Relaxed structures from a DFT study of the coincidence interface of B20 CoSi(001) with Ti(0001)

They can include metastable forms and reference structures, such as a clean host or a free molecule. Learned potentials proposed many of the starting structures, and made any amorphous part.

A periodic cell (Co72Si72Ti60), relaxed in r2SCAN with the first 39 atoms held:
204
Lattice="8.7644 0 0 -4.3822 13.1466 0 -0.5568 0.8516 22.4265" pbc="T T T"
Co 1.284 4.599 0.722
Co 5.669 4.706 0.73
Co 5.766 0.245 0.848
Si 0.377 2.369 0.803
Si 4.777 2.351 0.771
Si 0.437 6.941 0.838
Si 4.766 6.936 0.751
Co 1.385 9.145 0.818
Co 1.237 0.126 0.871
Co 5.636 9.211 0.88
Si 4.603 11.228 0.866
Si 0.476 11.243 1.004
Si -0.923 4.596 1.429
Si 3.47 0.201 1.47
Si 3.448 4.655 1.459
Si -0.899 9.064 1.467
Co 2.567 2.447 1.617
Co -1.803 6.9 1.594
Si 7.834 0.197 1.734
Co 6.934 2.446 1.694
Co 2.569 6.912 1.692
Si 3.46 9.04 1.729
Co -1.793 11.246 1.783
Co 2.548 11.249 1.888
Ti 4.428 11.947 20.846
Ti 0.111 4.222 20.913
Ti 4.551 6.603 20.916
Ti 4.497 1.356 21.077
Ti 0.084 9.249 21.065
Ti -1.334 6.698 21.349
Ti 2.911 4.484 21.379
Ti -2.708 9.281 21.411
Ti 7.466 1.507 21.531
Ti 1.796 1.921 21.501
Ti 6.134 4.07 21.545
Ti 3.014 9.566 21.537
Ti 1.827 7.018 21.571
Ti 1.752 12.111 21.556
Ti -1.797 12.254 21.621
Co 0.375 5.915 2.922
Co 4.764 5.943 2.909
Co 0.412 1.539 2.999
Co 4.748 1.516 2.954
Si 1.256 3.777 2.961
Si 5.624 3.787 2.968
Si 1.245 8.167 3.043
Si 5.657 8.183 3.01
Co 0.37 10.274 3.062
Co 4.772 10.344 3.077
Si -3.117 12.533 3.108
Si 1.229 12.551 3.126
Si -1.767 5.957 3.749
Si 2.625 1.586 3.816
Si 6.997 1.594 3.85
Co 3.499 3.724 3.84
Si 2.626 5.952 3.791
Co -0.881 3.722 3.857
Co -0.892 8.102 3.888
Co 3.507 8.103 3.912
Si -1.757 10.34 3.883
Si 2.629 10.345 3.941
Co -0.889 12.503 3.95
Co 3.498 12.505 3.98
Co 1.303 4.638 5.132
Co 5.679 4.645 5.124
Co 1.304 0.287 5.22
Co 5.679 0.286 5.222
Si 0.427 2.416 5.222
Si 4.802 2.416 5.215
Si 0.425 6.772 5.183
Si 4.822 6.777 5.192
Co 1.296 9.015 5.198
Co 5.681 9.022 5.19
Si 0.425 11.18 5.274
Si 4.821 11.185 5.285
Si -0.947 4.594 5.995
Si 3.445 4.59 6
Si -0.939 8.978 6.037
Si 7.819 0.23 6.093
Co 2.576 2.457 6.089
Co 6.948 2.459 6.094
Co -1.815 6.828 6.053
Co 2.57 6.827 6.057
Si 3.452 8.977 6.056
Co -1.809 11.232 6.125
Co 2.569 11.232 6.139
Si -0.945 13.375 6.078
Co 0.375 5.906 7.321
Co 4.767 5.909 7.334
Co 0.377 1.545 7.393
Co 4.762 1.544 7.393
Si 1.245 3.768 7.393
Si 5.626 3.772 7.405
Si 1.255 8.157 7.39
Si 5.639 8.159 7.407
Co 0.373 10.31 7.393
Co 4.766 10.312 7.403
Si -3.13 12.552 7.473
Si 1.25 12.553 7.469
Si 2.627 5.948 8.179
Si -1.77 5.957 8.188
Co -0.896 8.121 8.245
Si 2.616 1.587 8.265
Si 6.994 1.588 8.271
Co -0.896 3.713 8.265
Co 3.495 3.713 8.269
Co 3.497 8.112 8.255
Si -1.764 10.37 8.261
Si 2.636 10.363 8.258
Co -0.893 12.51 8.331
Co 3.491 12.501 8.343
Co 1.303 4.638 9.511
Co 5.678 4.642 9.541
Si 0.431 6.79 9.515
Co 1.317 9.038 9.519
Si 4.813 6.793 9.583
Co -3.083 9.037 9.555
Si 0.436 11.192 9.647
Co -3.077 13.422 9.62
Co 1.313 13.42 9.625
Si 0.421 2.408 9.654
Si 4.812 2.412 9.67
Si 4.812 11.187 9.703
Si -0.97 4.595 10.372
Si 3.45 4.603 10.4
Co 2.585 6.799 10.363
Co -1.817 6.868 10.39
Si -0.945 8.986 10.381
Si 3.469 8.971 10.416
Co 2.587 2.462 10.502
Co 6.941 2.478 10.546
Co -1.818 11.229 10.524
Co 2.581 11.189 10.526
Si -0.941 13.36 10.504
Si 3.443 13.351 10.51
Co 0.342 5.917 11.592
Co 4.765 5.913 11.717
Si 1.281 8.128 11.671
Co 0.381 10.238 11.726
Co 0.365 1.544 11.826
Co 4.758 1.519 11.848
Si 1.238 3.812 11.808
Si 5.678 8.113 11.917
Co 4.775 10.245 11.852
Si 5.632 3.772 12.016
Si 1.257 12.463 11.952
Si -3.107 12.525 12.062
Si -1.739 5.995 12.499
Co 3.447 7.963 12.535
Co 3.421 3.882 12.648
Si 2.417 5.949 12.561
Co -0.781 8.043 12.593
Si -1.743 10.191 12.613
Si 2.595 1.595 12.67
Si 6.966 1.599 12.708
Co -0.862 3.774 12.681
Si 2.553 10.182 12.701
Co 3.464 12.385 12.724
Co -0.883 12.484 12.739
Ti 5.467 5.329 14.328
Ti 0.131 5.641 14.34
Ti 1.413 8.253 14.267
Ti 0.04 0.558 14.419
Ti 4.519 2.703 14.425
Ti 1.401 3.121 14.401
Ti 0.183 10.79 14.358
Ti 4.443 8.417 14.492
Ti -3.044 11.189 14.525
Ti 1.294 13.364 14.472
Ti -1.416 8.536 14.795
Ti 7.356 3.21 14.883
Ti -1.426 13.57 14.919
Ti 2.952 5.865 14.977
Ti 3.011 11.172 15.007
Ti -1.516 6.352 16.564
Ti 7.262 1.115 16.704
Ti 2.957 3.738 16.678
Ti 1.15 6.853 16.709
Ti 2.876 9.001 16.684
Ti -3.167 9.494 16.731
Ti 1.237 1.581 16.75
Ti 5.584 4.152 16.765
Ti -1.418 11.624 16.78
Ti 1.19 12.058 16.834
Ti 0.257 4.243 16.978
Ti 4.645 6.853 16.993
Ti 0.232 9.478 17.043
Ti 4.606 1.542 17.099
Ti -4.117 12.146 17.093
Ti 2.835 5.703 18.773
Ti -1.579 8.26 18.836
Ti 7.217 3.023 18.874
Ti 2.775 10.911 18.868
Ti -1.575 13.549 18.971
Ti 1.864 3.112 19.088
Ti 6.268 5.627 19.076
Ti 0.197 6.172 19.122
Ti 1.845 8.343 19.138
Ti 0.184 0.922 19.187
Ti 4.507 3.502 19.241
Ti 4.488 8.753 19.179
Ti -2.53 10.909 19.173
Ti 1.898 13.567 19.18
Ti 0.107 11.407 19.295

A slab (Co72Si72Ti60), relaxed in r2SCAN with the first 39 atoms held:
204
Lattice="8.7644 0 0 -4.3822 13.1466 0 0 0 33.899" pbc="T T F"
Ti 0.111 4.222 13.147
Ti 4.551 6.603 13.149
Ti 4.428 11.947 13.079
Ti 4.497 1.356 13.311
Ti 0.084 9.249 13.299
Ti 2.911 4.484 13.613
Ti -1.334 6.698 13.583
Ti -2.708 9.281 13.645
Ti 1.796 1.921 13.735
Ti 7.466 1.507 13.765
Ti 6.134 4.07 13.779
Ti 1.827 7.018 13.805
Ti 3.014 9.566 13.77
Ti 1.752 12.111 13.789
Ti -1.797 12.254 13.855
Si 4.22 3.202 15.431
Co 0.727 5.451 15.382
Co 5.112 5.558 15.39
Si 4.209 7.787 15.411
Co 0.681 0.978 15.531
Co 5.21 1.097 15.508
Si -0.18 3.221 15.463
Si -0.12 7.792 15.498
Co 0.829 9.996 15.478
Co 5.079 10.062 15.54
Si 4.046 12.08 15.526
Si -0.081 12.095 15.664
Si 2.914 1.052 16.13
Si -1.48 5.448 16.089
Si 2.891 5.506 16.118
Si -1.456 9.915 16.127
Co 2.01 3.299 16.277
Co -2.36 7.752 16.254
Si 7.277 1.048 16.394
Co 6.377 3.297 16.354
Co 2.012 7.764 16.352
Si 2.903 9.891 16.389
Co -2.349 12.098 16.443
Co 1.991 12.1 16.548
Ti 5.664 0.399 6.742
Ti 0.077 5.619 6.749
Ti 5.673 5.64 6.717
Ti 0.106 0.327 6.789
Ti 4.446 2.954 6.811
Ti 1.331 3.13 6.75
Ti 4.493 8.212 6.788
Ti 1.297 8.381 6.756
Ti -0.006 10.926 6.819
Ti -3.057 11.027 6.781
Ti 3.007 0.51 7.116
Ti 7.36 3.283 7.102
Ti 2.972 5.877 7.095
Ti -1.391 8.491 7.105
Ti 2.941 11.216 7.154
Ti 7.277 1.167 8.84
Ti -1.491 6.425 8.814
Ti 2.91 9.078 8.845
Ti 2.919 3.829 8.865
Ti 1.272 1.537 8.96
Ti 5.628 4.145 8.994
Ti 1.235 6.822 8.95
Ti -3.127 9.434 8.965
Ti -1.508 11.708 8.968
Ti 1.193 12.068 9.035
Ti 0.19 4.186 9.221
Ti 4.594 6.806 9.217
Ti 4.554 1.54 9.286
Ti 0.174 9.462 9.282
Ti 4.548 12.07 9.288
Ti 7.202 3.001 11.147
Ti 2.837 5.694 11.067
Ti -1.586 8.26 11.133
Ti 2.743 10.901 11.137
Ti 2.8 0.408 11.241
Ti 1.851 3.097 11.308
Ti 6.268 5.612 11.315
Ti 6.268 0.411 11.382
Ti 0.173 0.903 11.395
Ti 0.204 6.164 11.354
Ti 1.838 8.336 11.355
Ti 4.473 8.747 11.399
Ti -2.556 10.915 11.387
Ti 4.498 3.494 11.466
Ti 0.088 11.411 11.523
Co 4.192 2.369 17.611
Si 0.701 4.633 17.623
Si 5.069 4.643 17.629
Co -0.182 6.769 17.584
Co 4.206 6.797 17.571
Co -0.144 2.393 17.656
Si 0.688 9.016 17.708
Si 5.1 9.032 17.674
Co -0.187 11.121 17.72
Co 4.215 11.192 17.735
Si 0.708 0.236 17.763
Si 5.054 0.256 17.782
Si 6.442 6.812 18.414
Si 2.07 2.442 18.472
Si 6.442 2.45 18.506
Co -1.437 4.581 18.518
Co 2.942 4.582 18.501
Si 2.07 6.808 18.456
Si -2.314 11.185 18.542
Co 2.938 0.204 18.604
Co 7.324 0.207 18.634
Co -1.448 8.949 18.555
Co 2.95 8.952 18.576
Si 2.07 11.191 18.601
Co 0.746 5.499 19.795
Co 5.125 5.506 19.787
Co 0.749 1.14 19.867
Co 5.123 1.14 19.87
Si -0.126 3.277 19.874
Si 4.247 3.276 19.866
Si -0.131 7.625 19.861
Si 4.264 7.631 19.865
Co 0.74 9.86 19.866
Co 5.127 9.868 19.856
Si -0.133 12.023 19.929
Si 4.262 12.03 19.939
Si 2.881 1.082 20.723
Si 7.262 1.085 20.738
Co 2.018 3.323 20.738
Co 6.392 3.325 20.741
Si -1.497 5.458 20.666
Si 2.888 5.455 20.668
Co -2.37 7.68 20.731
Co 2.011 7.68 20.736
Si -1.494 9.818 20.711
Si 2.891 9.818 20.726
Co -2.366 12.073 20.777
Co 2.009 12.075 20.791
Co -0.175 2.408 22.029
Co 4.205 2.407 22.028
Co -0.177 6.768 22.014
Co 4.207 6.769 22.014
Co -0.18 11.148 22.05
Si 0.696 0.257 22.099
Si 5.072 0.256 22.102
Si 0.695 4.639 22.066
Si 5.075 4.639 22.066
Si 0.695 9 22.089
Si 5.081 9.002 22.086
Co 4.207 11.15 22.052
Si 2.063 2.449 22.892
Si 6.444 2.45 22.894
Co -1.448 4.59 22.929
Co 2.935 4.59 22.93
Si 2.067 6.817 22.882
Si 6.449 6.817 22.88
Co -1.45 8.96 22.945
Co 2.934 8.96 22.946
Si -2.315 11.201 22.909
Si 2.066 11.201 22.914
Co 2.933 0.209 22.955
Co 7.317 0.209 22.956
Co 0.755 1.126 24.231
Co 5.137 1.126 24.231
Co 0.754 5.502 24.216
Co 5.136 5.503 24.215
Co 0.754 9.878 24.23
Co 5.137 9.879 24.229
Si -0.128 3.274 24.283
Si 4.254 3.274 24.283
Si -0.127 7.645 24.281
Si 4.257 7.645 24.281
Si -0.127 12.033 24.296
Si 4.256 12.033 24.297
Si 2.888 1.066 25.103
Si 7.27 1.066 25.104
Co 2.01 3.295 25.104
Co 6.392 3.295 25.104
Si -1.494 5.445 25.089
Si 2.888 5.445 25.09
Co -2.373 7.671 25.101
Co 2.009 7.671 25.101
Si -1.492 9.824 25.101
Si 2.891 9.823 25.102
Co -2.372 12.055 25.114
Co 2.01 12.056 25.114
Co -0.13 2.384 26.392
Co 4.252 2.384 26.392
Co -0.129 6.76 26.388
Co 4.253 6.76 26.388
Co -0.129 11.143 26.399
Co 4.253 11.143 26.399
Si 0.711 0.23 26.62
Si 5.093 0.23 26.62
Si 0.712 4.611 26.613
Si 5.094 4.611 26.614
Si 0.713 8.988 26.616
Si 5.095 8.988 26.616
Co 2.905 0.168 27.19
Co 7.287 0.168 27.19
Si 2.098 2.353 27.231
Si 6.481 2.353 27.231
Co -1.476 4.551 27.181
Co 2.906 4.55 27.181
Si 2.099 6.73 27.226
Si 6.481 6.73 27.226
Co -1.475 8.927 27.186
Co 2.907 8.927 27.186
Si -2.283 11.111 27.236
Si 2.1 11.111 27.236

A slab (Co72Si72Ti60, net moment 20.7 μB), relaxed in r2SCAN with the first 39 atoms held:
204
Lattice="8.7644 0 0 -4.3822 13.1466 0 0 0 33.899" pbc="T T F"
Ti 0.111 4.222 13.147
Ti 4.551 6.603 13.149
Ti 4.428 11.947 13.079
Ti 4.497 1.356 13.311
Ti 0.084 9.249 13.299
Ti 2.911 4.484 13.613
Ti -1.334 6.698 13.583
Ti -2.708 9.281 13.645
Ti 1.796 1.921 13.735
Ti 7.466 1.507 13.765
Ti 6.134 4.07 13.779
Ti 1.827 7.018 13.805
Ti 3.014 9.566 13.77
Ti 1.752 12.111 13.789
Ti -1.797 12.254 13.855
Si 4.22 3.202 15.431
Co 0.727 5.451 15.382
Co 5.112 5.558 15.39
Si 4.209 7.787 15.411
Co 0.681 0.978 15.531
Co 5.21 1.097 15.508
Si -0.18 3.221 15.463
Si -0.12 7.792 15.498
Co 0.829 9.996 15.478
Co 5.079 10.062 15.54
Si 4.046 12.08 15.526
Si -0.081 12.095 15.664
Si 2.914 1.052 16.13
Si -1.48 5.448 16.089
Si 2.891 5.506 16.118
Si -1.456 9.915 16.127
Co 2.01 3.299 16.277
Co -2.36 7.752 16.254
Si 7.277 1.048 16.394
Co 6.377 3.297 16.354
Co 2.012 7.764 16.352
Si 2.903 9.891 16.389
Co -2.349 12.098 16.443
Co 1.991 12.1 16.548
Ti 1.329 3.097 6.743
Ti 0.041 5.627 6.749
Ti 5.706 5.727 6.73
Ti 0.015 0.372 6.79
Ti 5.7 0.484 6.776
Ti 4.419 2.981 6.782
Ti 4.403 8.273 6.763
Ti 1.308 8.386 6.754
Ti -0.002 10.907 6.806
Ti -3.075 11.026 6.778
Ti 2.991 0.577 7.081
Ti 7.375 3.213 7.058
Ti 2.992 5.841 7.068
Ti -1.4 8.487 7.073
Ti 2.962 11.115 7.103
Ti -1.469 6.444 8.844
Ti 7.28 1.189 8.893
Ti 2.919 3.808 8.87
Ti 1.258 6.804 8.927
Ti 2.904 9.073 8.889
Ti -3.121 9.431 8.946
Ti -1.493 11.724 8.94
Ti 1.27 1.52 8.957
Ti 5.65 4.148 8.951
Ti 1.229 12.061 8.991
Ti 0.185 4.185 9.218
Ti 4.594 6.811 9.21
Ti 4.552 1.542 9.279
Ti 0.169 9.467 9.28
Ti 4.542 12.067 9.284
Ti 2.835 5.693 11.058
Ti -1.583 8.261 11.138
Ti 2.743 10.909 11.145
Ti 2.797 0.408 11.239
Ti 7.203 3.009 11.158
Ti 1.844 3.098 11.307
Ti 6.258 5.614 11.311
Ti 0.199 6.151 11.347
Ti 6.25 0.414 11.378
Ti 0.166 0.893 11.399
Ti 4.496 3.491 11.45
Ti 1.826 8.333 11.356
Ti 4.47 8.741 11.395
Ti -2.557 10.915 11.37
Ti 0.086 11.411 11.503
Co 4.192 2.367 17.615
Si 0.703 4.635 17.621
Si 5.065 4.641 17.631
Co -0.188 6.769 17.585
Co 4.208 6.795 17.57
Co -0.153 2.401 17.656
Si 0.688 9.016 17.708
Si 5.096 9.033 17.675
Co -0.199 11.127 17.718
Co 4.213 11.191 17.738
Si 0.698 0.237 17.761
Si 5.06 0.258 17.78
Si 6.438 6.813 18.418
Si 2.067 2.446 18.471
Si 6.438 2.445 18.512
Co -1.436 4.573 18.516
Co 2.941 4.585 18.504
Si 2.067 6.808 18.457
Si -2.322 11.182 18.55
Co 2.942 0.196 18.597
Co 7.321 0.207 18.638
Co -1.449 8.947 18.555
Co 2.948 8.951 18.579
Si 2.07 11.191 18.604
Co 0.738 5.498 19.795
Co 5.125 5.504 19.79
Co 0.751 1.141 19.863
Co 5.11 1.138 19.871
Si -0.128 3.276 19.88
Si 4.244 3.276 19.87
Si -0.134 7.624 19.864
Si 4.263 7.63 19.868
Co 0.734 9.861 19.865
Co 5.122 9.865 19.862
Si -0.136 12.021 19.935
Si 4.26 12.028 19.941
Si 2.876 1.08 20.726
Si 7.259 1.083 20.739
Co 2.017 3.324 20.743
Co 6.39 3.32 20.747
Si -1.5 5.454 20.669
Si 2.885 5.455 20.669
Co -2.37 7.678 20.737
Co 2.008 7.678 20.739
Si -1.499 9.816 20.713
Si 2.886 9.816 20.728
Co -2.368 12.073 20.782
Co 2.007 12.075 20.796
Co -0.182 2.403 22.034
Co 4.195 2.404 22.035
Co -0.185 6.764 22.021
Co 4.199 6.765 22.019
Si 0.69 0.255 22.1
Si 5.066 0.255 22.104
Si 0.691 4.637 22.067
Si 5.07 4.637 22.067
Si 0.691 8.998 22.09
Si 5.076 8.999 22.088
Co -0.188 11.143 22.055
Co 4.197 11.147 22.056
Si 2.057 2.449 22.895
Si 6.439 2.45 22.897
Co -1.451 4.587 22.941
Co 2.931 4.587 22.942
Si 2.062 6.817 22.884
Si 6.443 6.817 22.884
Si -2.321 11.201 22.912
Si 2.061 11.201 22.917
Co 2.928 0.206 22.967
Co 7.312 0.207 22.967
Co -1.453 8.959 22.957
Co 2.93 8.958 22.958
Co 0.749 1.135 24.235
Co 5.13 1.135 24.235
Co 0.747 5.512 24.219
Co 5.13 5.512 24.22
Co 0.748 9.888 24.235
Co 5.131 9.889 24.235
Si -0.143 3.273 24.297
Si 4.239 3.273 24.297
Si -0.142 7.644 24.295
Si 4.242 7.644 24.294
Si -0.142 12.032 24.31
Si 4.241 12.033 24.31
Si 2.872 1.068 25.119
Si 7.255 1.068 25.12
Co 1.992 3.297 25.121
Co 6.374 3.297 25.121
Si -1.509 5.448 25.106
Si 2.873 5.448 25.106
Co -2.39 7.672 25.119
Co 1.992 7.672 25.119
Si -1.508 9.826 25.118
Si 2.875 9.826 25.118
Co -2.39 12.056 25.131
Co 1.992 12.056 25.132
Co -0.149 2.364 26.401
Co 4.233 2.364 26.401
Co -0.148 6.741 26.397
Co 4.235 6.741 26.397
Co -0.148 11.123 26.408
Co 4.234 11.123 26.408
Si 0.722 0.217 26.669
Si 5.104 0.217 26.669
Si 0.724 4.598 26.663
Si 5.106 4.598 26.662
Si 0.725 8.975 26.666
Si 5.107 8.975 26.665
Co 2.911 0.156 27.244
Co 7.293 0.156 27.244
Co -1.47 4.539 27.236
Co 2.912 4.539 27.236
Co -1.47 8.916 27.24
Co 2.913 8.915 27.241
Si 2.091 2.366 27.286
Si 6.473 2.366 27.286
Si 2.093 6.744 27.282
Si 6.475 6.744 27.282
Si -2.289 11.125 27.291
Si 2.093 11.125 27.291

A slab (Co72Si72Ti60), relaxed in r2SCAN with the first 39 atoms held:
204
Lattice="8.7644 0 0 -4.3822 13.1466 0 0 0 34.3796" pbc="T T F"
Ti 0.111 4.222 15.821
Ti 4.551 6.603 15.824
Ti 4.428 11.947 15.753
Ti 4.497 1.356 15.985
Ti 0.084 9.249 15.973
Ti 2.911 4.484 16.287
Ti -1.334 6.698 16.257
Ti -2.708 9.281 16.319
Ti 7.466 1.507 16.439
Ti 1.796 1.921 16.409
Ti 3.014 9.566 16.444
Ti 6.134 4.07 16.453
Ti 1.827 7.018 16.479
Ti 1.752 12.111 16.463
Ti -1.797 12.254 16.529
Si -0.18 3.221 18.137
Si 4.22 3.202 18.105
Co 0.727 5.451 18.056
Co 5.112 5.558 18.065
Si 4.209 7.787 18.085
Co 0.681 0.978 18.205
Co 5.21 1.097 18.182
Si -0.12 7.792 18.172
Co 0.829 9.996 18.153
Co 5.079 10.062 18.215
Si 4.046 12.08 18.2
Si -0.081 12.095 18.338
Si 2.914 1.052 18.804
Si -1.48 5.448 18.763
Si 2.891 5.506 18.793
Si -1.456 9.915 18.802
Co -2.36 7.752 18.929
Co 2.01 3.299 18.951
Co 6.377 3.297 19.028
Co 2.012 7.764 19.027
Si 7.277 1.048 19.068
Si 2.903 9.891 19.064
Co -2.349 12.098 19.118
Co 1.991 12.1 19.223
Si 2.967 5.778 6.273
Co 0.749 5.777 6.449
Si -1.443 5.771 6.583
Co 5.141 5.799 6.73
Si 1.587 3.784 6.904
Si 1.577 7.782 6.869
Si 5.989 3.668 7.137
Si 5.993 7.933 7.168
Si 7.318 1.365 7.33
Si 2.94 1.674 7.274
Co 3.767 3.838 7.286
Co 3.748 7.74 7.281
Si 2.919 9.889 7.279
Si -1.467 10.209 7.337
Si -2.767 12.583 7.344
Co -0.579 3.786 7.41
Co -0.562 7.73 7.433
Si 1.616 12.105 7.354
Co 0.734 1.594 7.483
Co 0.718 9.965 7.499
Co 5.095 10.036 7.548
Co 5.127 1.556 7.559
Co 3.801 12.323 7.596
Co -0.56 12.407 7.582
Ti 0.131 5.78 8.915
Ti 2.992 5.766 8.971
Ti 5.906 5.814 8.953
Ti 1.583 3.079 9.391
Ti 4.426 3.063 9.387
Ti 7.398 3.071 9.415
Ti 4.442 8.448 9.373
Ti 1.505 8.478 9.373
Ti 0.111 0.48 9.506
Ti 5.895 0.473 9.498
Ti -1.41 8.569 9.464
Ti -2.873 11.118 9.507
Ti 0.054 11.05 9.504
Ti 2.991 0.492 9.587
Ti 3.019 11.089 9.612
Ti -1.343 6.617 11.446
Ti 1.513 6.713 11.415
Ti 3.016 4.151 11.515
Ti 5.894 4.156 11.554
Ti 7.378 1.426 11.698
Ti 1.515 1.564 11.689
Ti 4.543 6.754 11.652
Ti 2.988 9.226 11.651
Ti -2.952 9.401 11.675
Ti -1.375 11.9 11.748
Ti 0.135 4.177 11.758
Ti 1.412 12.056 11.762
Ti 4.521 1.583 11.91
Ti 0.161 9.458 11.919
Ti 4.516 12.088 11.957
Ti 2.884 5.756 13.77
Ti 1.795 3.144 13.933
Ti 7.231 3.07 13.915
Ti 6.188 5.659 13.864
Ti 0.168 6.086 13.874
Ti -1.547 8.263 13.876
Ti 2.775 10.896 13.908
Ti 2.838 0.429 14.001
Ti 6.215 0.436 14.042
Ti 0.165 0.869 14.048
Ti 4.481 3.471 14.047
Ti 1.759 8.311 13.97
Ti 4.457 8.647 14.024
Ti -2.607 10.904 14.029
Ti 0.079 11.358 14.175
Co 4.206 6.796 20.243
Co -0.144 2.391 20.329
Co 4.191 2.368 20.283
Si 0.702 4.632 20.298
Si 5.07 4.643 20.303
Co -0.182 6.768 20.257
Si 5.101 9.033 20.349
Si 0.709 0.236 20.439
Si 0.69 9.016 20.383
Co -0.187 11.121 20.394
Co 4.215 11.191 20.409
Si 5.056 0.256 20.458
Si 2.07 2.441 21.147
Si 2.07 6.808 21.131
Si 6.442 6.813 21.089
Si 6.442 2.449 21.181
Co -1.435 4.58 21.191
Co 2.944 4.582 21.173
Co -1.446 8.95 21.228
Co 2.952 8.952 21.249
Si -2.314 11.186 21.218
Co 2.94 0.203 21.277
Co 7.326 0.207 21.308
Si 2.07 11.191 21.276
Co 0.75 1.139 22.543
Co 5.123 1.138 22.546
Si 4.247 3.274 22.543
Co 0.747 5.498 22.468
Co 5.125 5.505 22.46
Si -0.13 7.626 22.538
Si 4.265 7.631 22.542
Co 0.741 9.861 22.541
Co 5.127 9.868 22.531
Si -0.126 3.276 22.552
Si -0.132 12.024 22.609
Si 4.262 12.029 22.619
Si -1.499 5.458 23.335
Si 2.887 5.455 23.337
Si 2.879 1.082 23.394
Si 7.26 1.085 23.409
Co 2.019 3.319 23.408
Co 6.393 3.32 23.411
Co -2.368 7.678 23.4
Co 2.012 7.679 23.406
Si -1.496 9.82 23.381
Si 2.89 9.82 23.397
Co -2.364 12.07 23.45
Co 2.01 12.071 23.465
Co -0.186 2.406 24.707
Co 4.194 2.404 24.705
Si 0.696 4.632 24.746
Si 5.076 4.632 24.747
Co -0.188 6.766 24.687
Co 4.196 6.767 24.687
Co -0.192 11.147 24.729
Co 4.195 11.15 24.732
Si 0.695 0.249 24.787
Si 5.072 0.248 24.79
Si 0.695 8.993 24.774
Si 5.081 8.994 24.772
Co 2.938 0.225 25.602
Co 7.323 0.224 25.605
Si 2.058 2.456 25.576
Si 6.439 2.457 25.578
Co -1.441 4.605 25.568
Co 2.941 4.604 25.57
Si 2.063 6.825 25.564
Si 6.445 6.827 25.562
Co -1.443 8.977 25.591
Co 2.941 8.975 25.594
Si -2.321 11.21 25.596
Si 2.061 11.209 25.602
Co 0.697 1.138 26.885
Co 5.079 1.138 26.886
Co 0.697 5.514 26.857
Co 5.079 5.514 26.857
Co 0.698 9.887 26.882
Co 5.081 9.888 26.882
Si -0.147 3.292 27.092
Si 4.235 3.292 27.093
Si -0.144 7.659 27.094
Si 4.238 7.659 27.096
Si -0.142 12.048 27.109
Si 4.24 12.048 27.111
Si 2.849 1.171 27.72
Si 7.232 1.172 27.721
Co 2.042 3.352 27.661
Co 6.424 3.353 27.661
Si -1.531 5.543 27.697
Si 2.851 5.542 27.698
Co -2.338 7.72 27.659
Co 2.043 7.719 27.661
Si -1.53 9.92 27.718
Si 2.852 9.919 27.721
Co -2.337 12.109 27.68
Co 2.045 12.109 27.682
